Relaxed crystal structures

AgAuGaAlTe4 (I-4), relaxed in r2SCAN+rVV10:
{"group": "I-4", "cell": {"a": 6.275, "c": 12.133}, "sites": [["Ag", "2a", 0, 0, 0], ["Au", "2c", 0, 0.5, 0.25], ["Ga", "2b", 0, 0, 0.5], ["Al", "2d", 0, 0.5, 0.75], ["Te", "8g", 0.2654, 0.2519, 0.1262]]}

CuAuGaAlTe4 (I-4), relaxed in r2SCAN+rVV10:
{"group": "I-4", "cell": {"a": 6.107, "c": 12.114}, "sites": [["Cu", "2a", 0, 0, 0], ["Au", "2c", 0, 0.5, 0.25], ["Ga", "2b", 0, 0, 0.5], ["Al", "2d", 0, 0.5, 0.75], ["Te", "8g", 0.2505, 0.2385, 0.1205]]}

AuGaSe2 (Ibam), relaxed in r2SCAN+rVV10:
{"group": "Ibam", "cell": {"a": 6.704, "b": 9.155, "c": 6.246}, "sites": [["Au", "4c", 0, 0, 0], ["Ga", "4b", 0.5, 0, 0.25], ["Se", "8j", 0.1947, 0.354, 0]]}

CuAu3Ga2Al2Te8 (P-4), relaxed in r2SCAN+rVV10:
{"group": "P-4", "cell": {"a": 6.167, "c": 12.162}, "sites": [["Cu", "1a", 0, 0, 0], ["Au", "1d", 0.5, 0.5, 0.5], ["Au", "2g", 0, 0.5, 0.2413], ["Ga", "1b", 0, 0, 0.5], ["Ga", "1c", 0.5, 0.5, 0], ["Al", "2g", 0, 0.5, 0.7513], ["Te", "4h", 0.254, 0.2373, 0.1185], ["Te", "4h", 0.7582, 0.7514, 0.6273]]}

CuAu3Ga3AlTe8 (P-4), relaxed in r2SCAN+rVV10:
{"group": "P-4", "cell": {"a": 6.167, "c": 12.153}, "sites": [["Cu", "1a", 0, 0, 0], ["Au", "1d", 0.5, 0.5, 0.5], ["Au", "2g", 0, 0.5, 0.241], ["Al", "1b", 0, 0, 0.5], ["Ga", "1c", 0.5, 0.5, 0], ["Ga", "2g", 0, 0.5, 0.752], ["Te", "4h", 0.2527, 0.2378, 0.1182], ["Te", "4h", 0.7585, 0.7515, 0.627]]}

CuAu3Ga3AlTe8 (P-4), relaxed in r2SCAN:
{"group": "P-4", "cell": {"a": 6.199, "c": 12.225}, "sites": [["Cu", "1a", 0, 0, 0], ["Au", "1d", 0.5, 0.5, 0.5], ["Au", "2g", 0, 0.5, 0.2412], ["Al", "1b", 0, 0, 0.5], ["Ga", "1c", 0.5, 0.5, 0], ["Ga", "2g", 0, 0.5, 0.7519], ["Te", "4h", 0.2529, 0.2383, 0.1184], ["Te", "4h", 0.759, 0.7514, 0.6268]]}

CuAu3Ga3AlTe8 (P2), relaxed in r2SCAN+rVV10:
{"group": "P2", "cell": {"a": 9.647, "b": 6.652, "c": 7.102, "beta": 90.13}, "sites": [["Cu", "1a", 0, 0, 0], ["Au", "1a", 0, 0.4266, 0], ["Au", "1d", 0.5, -0.0585, 0.5], ["Au", "1d", 0.5, 0.4573, 0.5], ["Ga", "1b", 0, 0.1956, 0.5], ["Ga", "1b", 0, 0.6992, 0.5], ["Ga", "1c", 0.5, 0.1985, 0], ["Al", "1c", 0.5, 0.6993, 0], ["Te", "2e", 0.3449, -0.0513, 0.2003], ["Te", "2e", 0.3458, 0.4492, 0.7993], ["Te", "2e", 0.1549, 0.4461, 0.301], ["Te", "2e", 0.8562, -0.0506, 0.285]]}

CuAu3Ga4Te8 (P-4), relaxed in r2SCAN+rVV10:
{"group": "P-4", "cell": {"a": 6.165, "c": 12.157}, "sites": [["Cu", "1a", 0, 0, 0], ["Au", "1d", 0.5, 0.5, 0.5], ["Au", "2g", 0, 0.5, 0.2417], ["Ga", "1b", 0, 0, 0.5], ["Ga", "1c", 0.5, 0.5, 0], ["Ga", "2g", 0, 0.5, 0.7518], ["Te", "4h", 0.2526, 0.238, 0.1183], ["Te", "4h", 0.7572, 0.7511, 0.6272]]}
